Computed properties of Ba2GaSn (Amm2)

Ba2GaSn was derived from Sr2GaSn (Amm2; itself a constructed crystal) by replacing Sr by Ba.

Structure relaxed by r2SCAN in our DFT code. Relaxed separately: PBEsol (our DFT code).

Computing times, on virtual CPUs of a shared AMD EPYC server
Method | k-points | One run
r2SCAN (our DFT code) | 9×9×9 | 1.9 min on 1 CPU
PBEsol (our DFT code) | 9×9×9 | 68 s on 1 CPU
MS-PBEl (VASP) | 9×9×9 | not given
r2SCAN+D3(BJ) (VASP) | 9×9×9 | not given
HSE06 (our DFT code) | 7×7×7 | 1.9 min on 4 CPUs
One run is the wall time to compute the 4-atom cell from scratch, at fixed geometry with those k-points, plus any analysis of its bands, orbitals and charges, which differs between methods.

The plasma energy is the unscreened one, from the bands' slopes on the Fermi surface, which was sampled on a fine grid of its own, and not on the k-mesh. It is not the plasmon's energy, which is shifted by transitions between bands. Among metals that have been measured, Drude fits to optical data mostly come within 10% of such values for simple and noble metals. They are up to about 40% lower for transition metals and their compounds, and lower still for strongly correlated ones. The mean over directions is a root mean square. The product ρλ of resistivity and mean free path follows from the Fermi surface alone, which was sampled on a fine grid of its own, and not on the k-mesh. It assumes one mean free path λ for all electrons, and gives neither ρ nor λ by itself. The smaller it is, the less resistivity a thin film's or wire's surfaces add. As a guide to real films it is rough: among metals that have been measured, fits to resistivity against thickness match it for some, and are larger for most, at times tenfold. The mean over directions is a harmonic one.

The crystal is orthorhombic (Amm2). Its primitive cell in POSCAR format:
Ba2GaSn
1.0
4.6163 0 0
0 2.5663 6.4271
0 -2.5663 6.4271
Ga Ba Sn
1 2 1
Direct
0 0.2937 0.2937
0 0 0
0.5 0.7209 0.7209
0.5 0.4228 0.4228

At 0 K, r2SCAN finds no imaginary vibration in a supercell of 108 atoms.

Method | Formation energy (eV/atom) | Volume per atom (Å³) | Drude plasma energy (mean over directions), in eV | Resistivity times mean free path, ρλ (mean over directions), in 10⁻¹⁶ Ω m²
r2SCAN | −0.664 | 38.07 | 1.75 | 42.8
PBEsol | −0.577 | 36.16 | 1.83 | 37.5

It has no band gap in r2SCAN. It has none in HSE06 either.